Relaxed point defects in HoTa3O9 (P21/m)

Each is one defect in a periodic cell, named by the atoms that it adds and removes. Nearby atoms may have rearranged, and its site needn't be the most stable one. Unless it was free, the lattice is the bulk crystal's, which may come from another functional.

One interstitial N atom (Ho8NO72Ta24, charge +1, atomic moments summing to 1.5 μB), loosely relaxed in r2SCAN:
105
Lattice="-0.3562 7.4311 8.2085 0.3562 7.4311 -8.2085 -10.4634 7.4311 0.0027" pbc="T T T"
Ta 0.357 7.429 -8.208
O -8.439 14.441 -7.221
O -0.491 7.918 -6.426
O -5.712 10.65 -6.447
Ta -2.223 7.377 -5.714
O -2.819 9.288 -5.655
Ta -7.456 11.206 -5.704
Ta -2.243 11.209 -5.727
Ta -7.457 14.802 -5.704
O -6.716 13.004 -5.356
Ho -4.864 9.296 -4.62
Ho -10.082 16.726 -4.643
O -3.707 7.106 -4.37
O -8.923 11.477 -4.358
O -3.708 11.473 -4.362
O -8.924 14.532 -4.358
O -1.194 7.764 -3.834
O -6.409 10.831 -3.817
O -1.18 10.812 -3.837
O -6.409 15.178 -3.817
Ho -0.023 5.574 -3.558
Ho -5.256 13.005 -3.558
O -8.601 9.295 -2.834
O -3.391 9.293 -2.846
O -8.601 16.714 -2.834
O -2.096 5.574 -2.563
O -2.09 13.005 -2.573
Ta -2.678 7.488 -2.487
Ta -7.885 11.086 -2.464
Ta -2.634 11.088 -2.497
O -7.322 13.005 -2.546
Ta -7.885 14.923 -2.464
O -4.409 6.92 -1.761
O -9.624 11.632 -1.759
O -9.624 14.378 -1.76
O -9.621 19.067 -1.773
O -4.384 11.628 -1.75
O -4.384 14.382 -1.75
O -1.727 3.264 -0.963
O -6.878 7.899 -0.976
O -1.727 7.882 -0.962
O -6.844 10.705 -0.97
O -1.683 10.726 -0.966
O -6.844 15.305 -0.969
O -6.878 18.11 -0.976
O -4.54 9.206 -0.209
O -9.939 9.283 -0.205
O -9.94 16.726 -0.205
O -4.54 16.803 -0.209
Ta -0.055 3.702 -0.011
Ta -5.265 3.785 0.013
Ta -5.266 7.363 0.013
Ta -0.055 7.445 -0.011
Ta -5.116 10.927 -0.037
Ta 0 11.15 0.001
Ta -5.116 15.083 -0.038
O -5.81 13.005 0.127
O -5.889 5.574 0.191
O -0.57 5.573 0.153
O -0.552 13.005 0.178
N -7.066 13.005 0.418
O -3.601 4.195 0.985
O -3.602 6.952 0.985
O -3.589 11.601 0.983
O -3.589 14.408 0.983
O -8.795 18.998 0.988
O -8.929 11.484 1.072
O -8.929 14.526 1.072
O -6.064 10.66 1.725
O -6.063 15.349 1.725
O -0.893 3.202 1.772
O -6.069 7.927 1.762
O -0.893 7.945 1.771
O -0.847 10.659 1.783
Ta -2.599 7.368 2.48
Ta -7.794 11.209 2.488
Ta -2.578 11.201 2.494
Ta -7.793 14.799 2.488
O -8.341 9.286 2.6
O -3.175 9.289 2.554
O -8.341 16.723 2.6
O -1.867 5.573 2.853
O -1.873 13.005 2.854
O -7.097 13.004 2.95
Ho -5.22 9.282 3.589
Ho -10.438 16.713 3.565
O -4.064 7.105 3.846
O -4.063 11.472 3.839
O -9.273 11.469 3.854
O -9.273 14.54 3.854
O -1.536 7.766 4.371
O -6.767 10.808 4.377
O -1.55 10.814 4.375
O -6.767 15.201 4.376
Ho -0.363 5.573 4.63
Ho -5.605 13.005 4.657
O -3.747 9.286 5.362
Ta -2.99 7.49 5.711
Ta -8.242 11.088 5.725
Ta -3.034 11.09 5.721
O -7.667 13.005 5.685
Ta -8.242 14.921 5.725
O -4.765 11.66 6.448
O -9.978 14.373 6.435
O -2.039 7.853 7.243

One interstitial N atom (Ho8NO72Ta24, charge +3), loosely relaxed in r2SCAN:
105
Lattice="-0.3562 7.4311 8.2085 0.3562 7.4311 -8.2085 -10.4634 7.4311 0.0027" pbc="T T T"
O -8.43 14.428 -7.224
O -5.686 10.621 -6.464
O -0.512 7.901 -6.427
Ta -7.388 11.174 -5.803
Ta -2.25 7.354 -5.727
O -2.811 9.27 -5.664
Ta -2.241 11.189 -5.719
Ta -7.448 14.788 -5.71
O -6.726 12.978 -5.363
Ho -4.847 9.26 -4.599
Ho -10.1 16.7 -4.641
O -3.708 7.101 -4.362
O -3.706 11.449 -4.354
O -8.942 11.499 -4.367
O -8.932 14.545 -4.365
O -1.206 7.746 -3.827
O -6.405 10.795 -3.814
O -1.186 10.794 -3.819
O -6.406 15.19 -3.833
Ho -5.241 13.001 -3.579
Ho -0.072 5.661 -3.546
O -8.578 9.29 -2.812
O -3.398 9.279 -2.824
O -8.597 16.727 -2.846
Ta -8.038 11.125 -2.719
O -7.32 13.015 -2.655
O -2.108 5.562 -2.554
O -2.118 12.985 -2.555
Ta -2.681 7.483 -2.457
Ta -2.636 11.073 -2.495
Ta -7.892 14.945 -2.492
O -9.624 11.634 -1.76
O -9.614 14.376 -1.77
O -9.616 19.056 -1.764
O -4.415 6.901 -1.748
O -4.418 11.593 -1.697
O -4.411 14.345 -1.713
O -1.681 7.843 -0.957
O -6.86 7.966 -0.969
O -1.688 10.701 -0.957
O -6.868 15.249 -0.964
O -6.86 18.094 -0.976
O -1.683 3.272 -0.944
O -6.938 11.225 -0.79
N -7.12 12.498 -0.428
O -4.516 9.187 -0.196
O -9.913 9.277 -0.168
O -9.919 16.705 -0.174
O -4.549 16.778 -0.206
Ta -0.013 3.679 0.034
Ta -5.224 3.791 -0.031
Ta -5.269 7.331 0.021
Ta -0.008 7.402 0.011
Ta -0.003 11.113 -0.002
Ta -0.003 14.833 0.02
Ta -5.165 15.094 -0.013
Ta -4.906 10.918 0.095
O -6.059 12.894 0.122
O -5.906 5.555 0.201
O -0.541 5.557 0.186
O -0.539 12.984 0.193
O -8.764 18.991 0.946
O -3.592 4.176 0.985
O -3.604 6.948 0.991
O -8.815 11.559 1.038
O -3.471 11.638 1.013
O -3.677 14.338 1.013
O -8.795 14.437 0.999
O -6.036 10.666 1.704
O -6.079 15.36 1.736
O -0.857 3.207 1.795
O -6.065 7.918 1.764
O -0.851 7.893 1.794
O -0.798 10.631 1.815
Ta -2.592 7.34 2.489
Ta -7.802 11.172 2.538
Ta -7.803 14.794 2.505
O -8.357 9.278 2.579
O -3.142 9.277 2.556
Ta -2.494 11.17 2.588
O -8.368 16.727 2.597
O -7.06 12.995 2.82
O -1.876 5.55 2.868
O -1.861 13.001 2.865
Ho -10.453 16.63 3.549
Ho -5.194 9.267 3.605
O -4.063 7.103 3.852
O -4.034 11.447 3.852
O -9.266 11.482 3.857
O -9.276 14.538 3.859
O -1.548 7.733 4.391
O -6.755 10.818 4.375
O -1.523 10.796 4.394
O -6.766 15.172 4.381
Ho -5.597 12.997 4.612
Ho -0.377 5.567 4.652
O -3.738 9.277 5.391
Ta -3.01 7.472 5.743
Ta -8.239 11.089 5.745
O -7.644 13.003 5.687
Ta -3.006 11.077 5.751
Ta -8.222 14.896 5.757
O -4.752 11.655 6.448
O -9.964 14.369 6.444
O -2.04 7.838 7.259

One interstitial N atom (Ho8NO72Ta24, charge -2, atomic moments summing to 0.7 μB), loosely relaxed in r2SCAN:
105
Lattice="-0.3562 7.4311 8.2085 0.3562 7.4311 -8.2085 -10.4634 7.4311 0.0027" pbc="T T T"
Ta -4.863 11.134 -8.187
O -8.476 14.439 -7.23
O -0.5 7.927 -6.417
O -5.717 10.65 -6.424
Ta -2.232 7.369 -5.724
O -2.825 9.275 -5.66
Ta -7.479 11.159 -5.726
Ta -2.216 11.18 -5.716
Ta -7.48 14.847 -5.727
O -6.787 13.003 -5.373
Ho -4.919 9.232 -4.667
Ho -10.074 16.694 -4.6
O -3.712 7.104 -4.377
O -8.944 11.471 -4.368
O -3.712 11.479 -4.403
O -8.944 14.536 -4.368
O -6.425 10.807 -3.851
O -1.203 10.798 -3.869
O -6.426 15.199 -3.851
O -1.191 7.752 -3.829
Ho -0.038 5.573 -3.551
Ho -5.261 13.003 -3.596
O -3.393 9.287 -2.874
O -8.614 9.318 -2.758
O -8.615 16.688 -2.758
O -2.121 5.573 -2.576
O -7.3 13.004 -2.564
O -2.062 13.004 -2.625
Ta -2.661 7.506 -2.477
Ta -7.88 11.099 -2.486
Ta -2.7 11.112 -2.495
Ta -7.88 14.908 -2.486
O -4.4 6.956 -1.766
O -4.396 11.648 -1.804
O -9.63 11.65 -1.802
O -9.63 14.358 -1.802
O -4.396 14.36 -1.804
O -9.631 19.091 -1.732
O -1.659 3.302 -0.983
O -1.66 7.843 -0.983
O -6.837 10.688 -1.033
O -1.719 10.742 -0.979
O -6.838 15.32 -1.033
O -6.896 7.875 -0.924
O -6.895 18.132 -0.925
O -10.012 9.251 -0.243
O -4.656 9.292 -0.166
O -4.655 16.716 -0.166
O -10.011 16.756 -0.242
Ta -5.219 7.442 0.021
Ta -10.413 11.14 0.008
Ta -0.042 11.167 -0.01
Ta -0.041 14.843 -0.011
Ta -10.413 14.87 0.007
Ta -5.279 11.134 0.077
O -5.786 13.004 0.126
Ta -5.279 14.873 0.077
O -5.752 5.573 0.187
O -0.483 5.573 0.171
O -0.638 13.003 0.209
O -8.645 11.31 0.756
O -8.645 14.695 0.755
O -3.542 4.135 0.965
O -3.542 7.01 0.965
O -3.56 11.593 0.97
O -3.56 14.415 0.969
O -8.833 18.998 0.98
O -0.813 3.235 1.775
O -6.073 7.925 1.784
O -0.814 7.91 1.775
O -0.857 10.649 1.791
O -6.112 10.697 1.761
O -6.112 15.31 1.761
N -9.204 13.003 2.432
Ta -2.573 7.396 2.492
O -3.182 9.301 2.548
Ta -2.588 11.207 2.485
Ta -7.953 11.39 2.526
Ta -7.953 14.616 2.526
O -8.399 9.306 2.585
O -8.4 16.7 2.584
O -1.9 5.572 2.82
O -6.788 13.003 2.837
O -1.867 13.004 2.862
Ho -5.275 9.344 3.541
Ho -10.43 16.743 3.609
O -4.069 7.097 3.805
O -4.068 11.472 3.833
O -9.338 11.289 4.007
O -9.338 14.717 4.007
O -1.56 7.778 4.34
O -6.815 10.847 4.389
O -1.547 10.824 4.38
O -6.815 15.159 4.389
Ho -0.352 5.572 4.491
Ho -5.589 13.004 4.682
O -3.749 9.289 5.335
Ta -3.056 7.464 5.714
Ta -3.017 11.07 5.731
O -7.716 13.003 5.651
Ta -8.261 11.071 5.776
Ta -8.26 14.935 5.776
O -4.756 11.62 6.443
O -9.988 14.347 6.476
O -2.075 7.834 7.23

One interstitial N atom (Ho8NO72Ta24, charge +2, atomic moments summing to 0.8 μB), loosely relaxed in r2SCAN:
105
Lattice="-0.3562 7.4311 8.2085 0.3562 7.4311 -8.2085 -10.4634 7.4311 0.0027" pbc="T T T"
O -8.509 14.398 -7.228
O -0.504 7.953 -6.45
O -5.774 10.662 -6.447
Ta -2.238 7.376 -5.728
Ta -7.492 11.23 -5.708
Ta -2.237 11.197 -5.727
Ta -7.485 14.809 -5.74
O -2.813 9.286 -5.637
O -6.771 13.012 -5.356
Ho -4.891 9.288 -4.651
Ho -10.116 16.717 -4.61
O -3.705 7.101 -4.366
O -8.966 11.468 -4.359
O -3.705 11.472 -4.366
O -8.959 14.539 -4.362
O -1.196 7.746 -3.837
O -6.451 10.818 -3.841
O -1.196 10.828 -3.837
O -6.447 15.199 -3.845
Ho -0.056 5.562 -3.591
Ho -5.267 12.995 -3.568
O -8.654 9.287 -2.84
O -3.384 9.287 -2.845
O -8.67 16.718 -2.777
O -7.353 12.993 -2.576
O -2.097 5.57 -2.544
Ta -2.67 7.491 -2.49
Ta -7.917 11.082 -2.48
Ta -2.672 11.083 -2.491
O -2.098 13.003 -2.544
Ta -7.904 14.895 -2.517
O -4.403 6.945 -1.779
O -4.403 11.63 -1.779
O -4.405 14.367 -1.782
O -9.658 11.643 -1.745
O -9.641 14.355 -1.698
O -9.641 19.078 -1.696
O -1.668 3.22 -0.998
O -6.93 7.859 -0.974
O -1.614 7.908 -0.999
O -6.929 10.714 -0.973
O -1.615 10.664 -1
O -6.908 15.259 -1.011
O -6.906 18.178 -1.013
O -9.813 9.286 -0.205
O -4.706 9.287 -0.179
O -4.726 16.718 -0.177
N -9.544 16.715 -0.14
Ta -0.013 0.095 -0.011
Ta -0.013 3.616 -0.012
Ta -0.151 7.119 0.023
Ta -5.254 7.431 -0.008
Ta -5.254 11.145 -0.007
Ta -0.154 11.454 0.023
Ta -5.247 14.853 0.001
Ta -5.247 18.585 0.002
O -0.785 5.446 0.207
O -5.804 5.576 0.182
O -5.804 12.999 0.182
O -0.788 13.126 0.205
O -8.422 16.724 0.192
O -3.579 4.14 0.971
O -3.575 7.002 0.962
O -8.864 11.604 0.98
O -3.576 11.572 0.963
O -8.917 14.376 1.024
O -3.579 14.434 0.97
O -8.92 19.062 1.025
O -0.858 7.925 1.709
O -0.859 10.648 1.71
O -0.86 3.187 1.759
O -6.109 7.919 1.771
O -6.109 10.655 1.771
O -6.129 15.343 1.763
Ta -2.614 7.372 2.487
Ta -7.84 11.195 2.469
Ta -2.613 11.201 2.487
Ta -7.848 14.776 2.502
O -8.423 9.287 2.556
O -3.154 9.286 2.563
O -8.416 16.718 2.577
O -1.867 5.573 2.833
O -1.867 13 2.834
O -7.128 12.993 2.853
Ho -5.241 9.287 3.561
Ho -10.478 16.718 3.588
O -4.074 7.095 3.824
O -9.316 11.465 3.846
O -4.074 11.479 3.824
O -9.323 14.536 3.848
O -1.558 7.75 4.357
O -6.804 10.806 4.363
O -1.558 10.824 4.357
O -6.807 15.187 4.368
Ho -0.413 5.582 4.616
Ho -5.623 13.011 4.641
O -3.753 9.287 5.343
O -7.71 13.012 5.631
Ta -3.036 7.492 5.72
Ta -8.262 11.112 5.691
Ta -3.036 11.082 5.721
Ta -8.275 14.924 5.729
O -4.76 11.64 6.427
O -10.015 14.36 6.463
O -2.024 7.922 7.21

One interstitial N atom (Ho16NO144Ta48, charge -1), loosely relaxed in r2SCAN:
209
Lattice="0 14.8623 0 -10.1072 7.4311 -8.2058 -10.8197 7.4311 8.2112" pbc="T T T"
Ta -10.107 14.882 -8.203
Ta -10.104 18.6 -8.19
O -10.958 22.824 -6.462
O -10.953 10.684 -6.432
O -10.943 15.362 -6.423
O -10.944 18.103 -6.42
Ta -7.525 7.306 -5.749
O -7.986 9.3 -5.673
Ta -12.693 11.209 -5.71
Ta -7.453 11.189 -5.732
Ta -12.68 14.806 -5.713
Ta -7.447 14.796 -5.721
Ta -12.69 18.632 -5.721
Ta -7.461 18.65 -5.687
Ta -12.668 22.246 -5.722
O -13.261 16.716 -5.637
O -8 16.707 -5.641
O -13.262 24.163 -5.639
O -6.653 5.558 -5.351
O -6.723 12.999 -5.353
O -11.961 13.008 -5.346
O -12.025 20.436 -5.347
O -9.244 21.052 -5.325
Ho -10.084 9.333 -4.655
Ho -10.072 16.696 -4.618
N -8.997 7.246 -4.354
O -14.168 11.485 -4.363
O -8.925 11.476 -4.373
O -14.16 14.533 -4.37
O -8.924 14.521 -4.369
O -14.172 18.892 -4.373
O -14.176 21.979 -4.382
O -8.921 18.746 -4.307
O -6.396 7.744 -3.824
O -11.656 10.828 -3.82
O -6.41 10.808 -3.831
O -11.644 15.185 -3.82
O -6.407 15.178 -3.822
O -11.651 18.239 -3.826
O -6.397 18.233 -3.805
O -11.675 22.64 -3.844
Ho -5.248 5.58 -3.562
Ho -10.488 13.001 -3.558
Ho -5.243 12.997 -3.576
Ho -15.708 20.439 -3.567
Ho -10.478 20.383 -3.572
Ho -15.712 13.012 -3.549
O -8.603 9.277 -2.844
O -13.846 16.717 -2.844
O -8.606 16.681 -2.8
O -13.849 24.155 -2.84
O -7.343 5.551 -2.578
O -12.551 13.003 -2.55
O -7.305 12.984 -2.556
O -12.57 20.431 -2.576
Ta -7.885 7.476 -2.487
Ta -13.129 11.09 -2.469
Ta -7.881 11.073 -2.484
Ta -13.133 14.913 -2.467
Ta -7.875 14.894 -2.469
Ta -13.129 18.516 -2.479
Ta -7.883 18.485 -2.462
Ta -13.122 22.35 -2.494
O -4.397 4.203 -1.771
O -4.384 6.938 -1.771
O -14.866 11.634 -1.765
O -9.623 11.624 -1.776
O -4.396 11.632 -1.776
O -14.851 14.362 -1.77
O -9.621 14.352 -1.767
O -4.392 14.369 -1.775
O -9.618 19.049 -1.754
O -14.865 19.068 -1.777
O -14.865 21.806 -1.781
O -9.615 6.921 -1.728
O -1.692 3.315 -0.966
O -6.889 7.833 -0.962
O -1.669 7.883 -0.979
O -12.138 10.713 -0.961
O -6.903 10.7 -0.968
O -1.667 10.735 -0.966
O -17.307 15.323 -1.035
O -12.132 15.294 -0.964
O -6.896 15.28 -0.96
O -1.655 15.298 -0.994
O -12.136 18.147 -0.97
O -17.371 18.152 -0.965
O -17.37 22.725 -0.966
O -12.135 22.717 -0.978
O -17.377 25.575 -0.963
O -6.899 18.127 -0.941
O -9.92 9.284 -0.169
O -4.678 9.285 -0.18
O -15.132 16.725 -0.171
O -9.919 16.714 -0.165
O -4.673 16.716 -0.175
O -20.422 16.769 -0.224
O -20.377 24.169 -0.172
O -15.151 24.153 -0.177
Ta -0.012 3.746 -0.002
Ta -5.224 7.425 0.004
Ta -10.463 11.141 0.002
Ta -5.233 11.142 0.001
Ta -20.882 14.887 0.007
Ta -15.717 14.876 0.04
Ta -10.464 14.856 0.003
Ta -5.217 14.857 0.006
Ta -15.694 18.576 0.005
Ta -10.469 18.575 0.012
Ta -5.227 18.572 0.008
Ta -15.692 22.294 0.001
Ta -10.467 22.283 0.001
Ta -15.713 26.01 0.018
O -5.775 5.567 0.191
O -0.572 5.603 0.174
O -16.253 13.005 0.174
O -11.015 12.998 0.191
O -5.776 12.999 0.189
O -0.516 13.03 0.184
O -16.242 20.436 0.182
O -11.027 20.427 0.203
O -19.121 14.621 0.755
O -3.562 4.156 0.982
O -8.797 6.995 0.98
O -3.549 6.996 0.979
O -14.037 11.577 0.982
O -8.791 11.576 0.974
O -3.56 11.569 0.968
O -14.017 14.426 0.966
O -8.791 14.427 0.977
O -3.552 14.432 0.972
O -19.267 19.031 0.979
O -14.02 19.013 0.973
O -8.797 19.008 0.984
O -19.259 21.865 0.979
O -14.02 21.863 0.968
O -19.247 26.442 0.997
O -6.062 7.921 1.778
O -11.304 10.657 1.783
O -6.07 10.655 1.78
O -16.537 15.331 1.772
O -11.299 15.346 1.785
O -6.069 15.35 1.78
O -16.522 18.094 1.779
O -11.304 18.079 1.79
O -6.066 18.086 1.79
O -16.527 22.773 1.783
O -11.304 22.783 1.788
O -16.551 25.509 1.79
Ta -7.802 7.373 2.48
Ta -13.044 11.202 2.488
Ta -7.807 11.203 2.487
Ta -13.042 14.801 2.48
Ta -7.805 14.805 2.485
Ta -13.047 18.631 2.489
Ta -7.804 18.636 2.491
Ta -13.04 22.233 2.486
O -8.377 9.289 2.565
O -13.615 16.715 2.565
O -8.376 16.719 2.57
O -13.613 24.15 2.567
O -7.084 5.573 2.854
O -12.32 13.002 2.853
O -7.086 13.004 2.854
O -12.323 20.431 2.854
Ho -10.451 9.286 3.566
Ho -5.218 9.286 3.575
Ho -15.706 16.689 3.555
Ho -10.447 16.719 3.571
Ho -5.213 16.717 3.576
Ho -15.683 24.145 3.572
O -9.282 7.103 3.823
O -14.517 11.478 3.835
O -9.285 11.48 3.83
O -14.509 14.529 3.832
O -9.284 14.533 3.834
O -14.514 18.905 3.834
O -9.285 18.907 3.836
O -14.519 21.962 3.827
O -6.772 7.759 4.365
O -12.001 10.815 4.38
O -6.775 10.818 4.382
O -11.997 15.192 4.378
O -6.773 15.195 4.379
O -12.002 18.243 4.384
O -6.773 18.249 4.385
O -12.003 22.621 4.372
Ho -10.84 13.008 4.64
Ho -10.84 20.439 4.641
O -8.97 9.295 5.354
O -14.201 16.719 5.355
O -8.968 16.723 5.359
O -14.2 24.15 5.359
O -7.679 5.574 5.646
O -12.909 13.008 5.64
O -7.675 13.008 5.643
O -12.912 20.432 5.639
Ta -8.25 7.49 5.715
Ta -13.482 11.089 5.725
Ta -8.25 11.091 5.73
Ta -13.473 14.925 5.725
Ta -8.245 14.922 5.729
Ta -13.476 18.517 5.732
Ta -8.25 18.523 5.731
Ta -13.47 22.353 5.731
O -9.997 6.949 6.394
O -9.986 11.66 6.428
O -9.984 14.385 6.434
O -9.984 19.073 6.438

One interstitial N atom (Ho16NO144Ta48, atomic moments summing to 0.7 μB), loosely relaxed in r2SCAN:
209
Lattice="0 14.8623 0 -10.1072 7.4311 -8.2058 -10.8197 7.4311 8.2112" pbc="T T T"
Ta -10.105 14.863 -8.202
Ta -10.103 18.578 -8.204
O -10.953 10.657 -6.425
O -10.948 15.356 -6.429
O -10.938 18.091 -6.423
O -10.945 22.781 -6.426
Ta -7.452 7.37 -5.719
Ta -12.695 11.209 -5.713
Ta -7.452 11.201 -5.725
Ta -12.69 14.81 -5.727
Ta -7.449 14.802 -5.718
Ta -12.676 18.636 -5.717
Ta -7.446 18.632 -5.725
Ta -12.683 22.238 -5.721
O -8.023 9.284 -5.642
O -13.259 16.726 -5.649
O -8.016 16.719 -5.642
O -13.254 24.15 -5.632
O -6.73 5.57 -5.351
O -11.973 13.009 -5.365
O -6.73 13.001 -5.356
O -11.961 20.439 -5.349
Ho -10.101 9.29 -4.647
Ho -10.087 16.719 -4.64
O -8.934 7.087 -4.372
O -14.17 11.477 -4.379
O -8.93 11.472 -4.382
O -14.17 14.541 -4.384
O -8.932 14.54 -4.378
O -14.157 18.908 -4.373
O -8.926 18.901 -4.373
O -14.157 21.964 -4.365
O -6.424 7.755 -3.822
O -11.646 10.822 -3.831
O -6.425 10.812 -3.831
O -11.652 15.202 -3.836
O -6.414 15.191 -3.825
O -11.642 18.247 -3.831
O -6.407 18.244 -3.828
O -11.642 22.619 -3.82
Ho -5.245 5.566 -3.571
Ho -15.712 13.005 -3.576
Ho -10.488 13.016 -3.588
Ho -5.257 12.993 -3.555
Ho -10.487 20.418 -3.573
Ho -15.707 20.438 -3.545
O -8.633 9.276 -2.865
O -13.856 16.72 -2.859
O -8.612 16.714 -2.849
O -13.83 24.156 -2.832
O -7.327 5.563 -2.566
O -12.558 13.021 -2.581
O -7.337 13.003 -2.581
O -12.553 20.424 -2.557
Ta -7.907 7.47 -2.481
Ta -13.099 11.098 -2.454
Ta -7.905 11.075 -2.489
Ta -13.125 14.923 -2.484
Ta -7.891 14.911 -2.478
Ta -13.123 18.511 -2.483
Ta -7.886 18.508 -2.484
Ta -13.13 22.353 -2.489
O -4.399 4.204 -1.782
O -4.396 6.942 -1.777
O -14.856 11.638 -1.771
O -9.649 11.705 -1.818
O -4.363 11.656 -1.769
O -14.865 14.374 -1.779
O -9.634 14.371 -1.77
O -4.395 14.373 -1.769
O -9.631 19.039 -1.76
O -14.853 19.062 -1.764
O -14.863 21.801 -1.771
O -9.637 21.742 -1.741
O -1.674 3.284 -0.977
O -6.901 7.852 -0.99
O -1.67 7.863 -0.97
O -1.663 10.709 -0.971
O -12.114 10.788 -0.962
O -6.807 10.789 -1.042
O -17.366 15.293 -0.97
O -12.135 15.308 -0.977
O -6.906 15.29 -0.967
O -1.672 15.293 -0.964
O -17.365 18.142 -0.952
O -12.127 18.078 -0.994
O -6.908 18.145 -0.968
O -17.37 22.728 -0.955
O -17.361 25.58 -0.971
O -12.164 22.676 -0.946
N -10.097 9.201 -0.254
O -4.685 9.297 -0.166
O -8.897 9.737 -0.227
O -20.38 16.72 -0.171
O -15.144 16.714 -0.174
O -9.87 16.67 -0.196
O -4.683 16.727 -0.179
O -15.143 24.147 -0.173
O -20.373 24.152 -0.173
Ta -5.233 3.723 0.001
Ta -0.013 3.715 0.009
Ta -5.235 7.438 -0.006
Ta -15.684 11.147 0.001
Ta -10.357 11.21 -0.001
Ta -5.208 11.165 0.019
Ta -10.489 14.806 0.007
Ta -20.922 14.862 0.006
Ta -15.696 14.858 0.005
Ta -5.235 14.872 0.007
Ta -10.447 18.446 -0.009
Ta -15.693 18.573 0.013
Ta -10.582 22.027 0.033
Ta -15.699 22.293 0.01
O -5.787 5.578 0.181
O -0.552 5.576 0.187
O -16.243 13.001 0.191
O -11.09 13.01 0.18
O -5.773 13.018 0.207
O -0.547 13.005 0.183
O -11.169 20.281 0.218
O -16.242 20.431 0.191
O -3.565 4.149 0.973
O -8.851 7.005 0.968
O -3.569 7.003 0.969
O -14.016 11.568 0.979
O -3.529 11.598 0.969
O -19.254 14.427 0.979
O -14.024 14.426 0.974
O -3.558 14.439 0.975
O -8.801 14.46 0.983
O -19.261 19.006 0.98
O -14.016 18.995 0.98
O -8.822 19.011 0.975
O -14.034 21.848 0.99
O -19.256 21.861 0.983
O -19.25 26.442 0.976
O -8.831 11.816 1.123
O -6.091 7.931 1.766
O -11.26 10.654 1.781
O -6.078 10.676 1.778
O -16.535 15.347 1.785
O -11.306 15.342 1.777
O -6.068 15.37 1.787
O -11.301 18.031 1.784
O -16.528 18.083 1.791
O -6.079 18.101 1.778
O -11.311 22.722 1.776
O -16.529 22.782 1.788
O -16.53 25.518 1.783
Ta -7.828 7.398 2.467
Ta -13.004 11.192 2.471
Ta -7.803 11.244 2.527
Ta -13.043 14.793 2.488
Ta -7.806 14.816 2.491
Ta -13.033 18.618 2.491
Ta -7.815 18.647 2.482
Ta -13.059 22.223 2.507
O -8.395 9.317 2.557
O -13.614 16.707 2.575
O -8.378 16.729 2.573
O -13.593 24.142 2.571
O -7.114 5.592 2.836
O -12.314 13 2.858
O -7.055 13.031 2.886
O -12.321 20.419 2.864
Ho -10.448 9.291 3.579
Ho -5.22 9.293 3.561
Ho -15.68 16.715 3.581
Ho -10.444 16.709 3.582
Ho -5.214 16.736 3.581
Ho -15.673 24.156 3.574
O -9.292 7.116 3.828
O -14.501 11.466 3.828
O -14.518 14.528 3.837
O -9.279 14.537 3.84
O -14.514 18.896 3.835
O -9.288 18.912 3.833
O -14.525 21.951 3.845
O -9.278 11.483 3.878
O -6.784 7.77 4.36
O -11.993 10.813 4.383
O -6.763 10.825 4.397
O -12.002 15.187 4.383
O -6.768 15.212 4.392
O -11.991 18.241 4.381
O -6.772 18.266 4.372
O -12.003 22.617 4.384
Ho -10.835 13.005 4.65
Ho -10.836 20.436 4.646
O -8.964 9.293 5.368
O -14.197 16.717 5.367
O -8.963 16.726 5.366
O -14.194 24.144 5.361
O -7.675 5.58 5.637
O -12.907 13.002 5.648
O -12.897 20.434 5.648
Ta -8.243 7.494 5.725
Ta -13.479 11.086 5.72
Ta -8.248 11.095 5.748
O -7.67 13.01 5.664
Ta -13.475 14.917 5.732
Ta -8.24 14.924 5.734
Ta -13.468 18.516 5.73
Ta -8.242 18.524 5.729
Ta -13.475 22.346 5.74
O -9.982 6.946 6.431
O -9.983 11.642 6.45
O -9.983 14.377 6.436
O -9.979 19.072 6.435
